Relaxed structures: Ru(0001) on BaSO4(100) (baryte structure)

The metal film is strained to fit the substrate, and the learned potential PET-MAD placed it. DFT then relaxed the substrate's upper half and the film's two nearest planes, with the rest of the film rigid.

The substrate's slab alone (8 Ba, 32 O and 8 S atoms), relaxed in r2SCAN+rVV10:
48
Lattice="5.4079 0 0 0 14.2516 0 0 0 28.7082" pbc="T T F"
O 1.354 6.646 5.5
O 1.354 13.772 5.5
S 1.354 5.876 6.717
S 1.354 13.002 6.717
O 0.164 4.978 6.866
O 2.543 4.976 6.865
O 0.164 12.103 6.866
O 2.543 12.102 6.865
Ba 1.353 2.591 7.662
Ba 1.353 9.717 7.662
O 1.355 6.825 7.903
O 1.355 13.951 7.903
O 4.056 3.179 8.774
Ba 4.057 5.976 8.832
O 4.056 10.305 8.774
Ba 4.057 13.102 8.832
O 2.852 1.333 9.748
O 5.259 1.333 9.748
O 1.352 4.3 9.707
O 2.852 8.459 9.748
O 5.259 8.459 9.748
O 1.352 11.425 9.707
S 4.056 2.202 9.893
S 4.056 9.328 9.893
S 1.353 4.884 11.055
S 1.352 12.01 11.055
O 4.056 2.88 11.189
O 0.145 5.732 11.234
O 2.562 5.728 11.235
O 4.056 10.005 11.189
O 0.143 12.854 11.236
O 2.559 12.857 11.234
Ba 1.352 1.111 12.081
O 1.35 3.874 12.148
Ba 1.353 8.236 12.079
O 1.355 10.998 12.148
O 4.059 0.337 12.853
O 4.052 7.462 12.856
Ba 4.055 4.508 13.295
Ba 4.052 11.63 13.296
S 4.055 1.152 14.131
O 2.869 2.061 14.082
O 5.249 2.051 14.102
S 4.054 8.279 14.134
O 2.855 9.171 14.106
O 5.235 9.196 14.083
O 4.043 0.222 15.243
O 4.076 7.349 15.247

The substrate's slab alone (8 Ba, 32 O and 8 S atoms), relaxed in r2SCAN+rVV10:
48
Lattice="5.4079 0 0 0 14.2516 0 0 0 28.7082" pbc="T T F"
O 1.354 6.646 5.5
O 1.354 13.772 5.5
S 1.354 5.876 6.717
S 1.354 13.002 6.717
O 0.164 4.978 6.866
O 2.543 4.976 6.865
O 0.164 12.103 6.866
O 2.543 12.102 6.865
Ba 1.353 2.591 7.662
Ba 1.353 9.717 7.662
O 1.355 6.825 7.903
O 1.355 13.951 7.903
O 4.056 3.179 8.774
Ba 4.057 5.976 8.832
O 4.056 10.305 8.774
Ba 4.057 13.102 8.832
O 2.852 1.333 9.748
O 5.259 1.333 9.748
O 1.352 4.3 9.707
O 2.852 8.459 9.748
O 5.259 8.459 9.748
O 1.352 11.425 9.707
S 4.056 2.202 9.893
S 4.056 9.328 9.893
S 1.349 4.899 11.05
S 1.349 12.024 11.05
O 4.056 2.874 11.192
O 0.14 5.745 11.223
O 2.555 5.749 11.225
O 4.056 10 11.192
O 0.14 12.871 11.223
O 2.555 12.875 11.225
Ba 1.35 1.128 12.1
O 1.35 3.894 12.147
Ba 1.35 8.254 12.1
O 1.35 11.02 12.147
O 4.054 0.309 12.981
O 4.054 7.435 12.981
Ba 4.053 4.516 13.284
Ba 4.053 11.642 13.284
O 2.864 2.122 14.075
O 5.243 2.123 14.076
O 2.864 9.248 14.075
O 5.243 9.248 14.076
S 4.054 1.22 14.194
S 4.054 8.346 14.194
O 4.054 0.406 15.384
O 4.054 7.532 15.384

The strained film alone (48 Ru atoms), relaxed in r2SCAN+rVV10:
48
Lattice="5.4079 0 0 0 14.2516 0 0 0 28.7082" pbc="T T F"
Ru 1.693 0.344 17.802
Ru 4.397 0.344 17.802
Ru 0.341 2.72 17.802
Ru 3.045 2.72 17.802
Ru 1.693 5.095 17.802
Ru 4.397 5.095 17.802
Ru 0.341 7.47 17.802
Ru 3.045 7.47 17.802
Ru 1.693 9.845 17.802
Ru 4.397 9.845 17.802
Ru 0.341 12.221 17.802
Ru 3.045 12.221 17.802
Ru 1.693 1.92 19.839
Ru 4.397 1.92 19.839
Ru 0.341 4.295 19.839
Ru 3.045 4.295 19.839
Ru 1.693 6.67 19.839
Ru 4.397 6.67 19.839
Ru 0.341 9.046 19.839
Ru 3.045 9.046 19.839
Ru 1.693 11.421 19.839
Ru 4.397 11.421 19.839
Ru 0.341 13.796 19.839
Ru 3.045 13.796 19.839
Ru 1.694 0.34 21.948
Ru 4.398 0.34 21.948
Ru 0.342 2.715 21.948
Ru 3.046 2.715 21.948
Ru 1.694 5.091 21.948
Ru 4.398 5.091 21.948
Ru 0.342 7.466 21.948
Ru 3.046 7.466 21.948
Ru 1.694 9.841 21.948
Ru 4.398 9.841 21.948
Ru 0.342 12.216 21.948
Ru 3.046 12.216 21.948
Ru 1.694 1.924 24.076
Ru 4.398 1.924 24.076
Ru 0.342 4.299 24.076
Ru 3.046 4.299 24.076
Ru 1.694 6.674 24.076
Ru 4.398 6.674 24.076
Ru 0.342 9.05 24.076
Ru 3.046 9.05 24.076
Ru 1.694 11.425 24.076
Ru 4.398 11.425 24.076
Ru 0.342 13.8 24.076
Ru 3.046 13.8 24.076
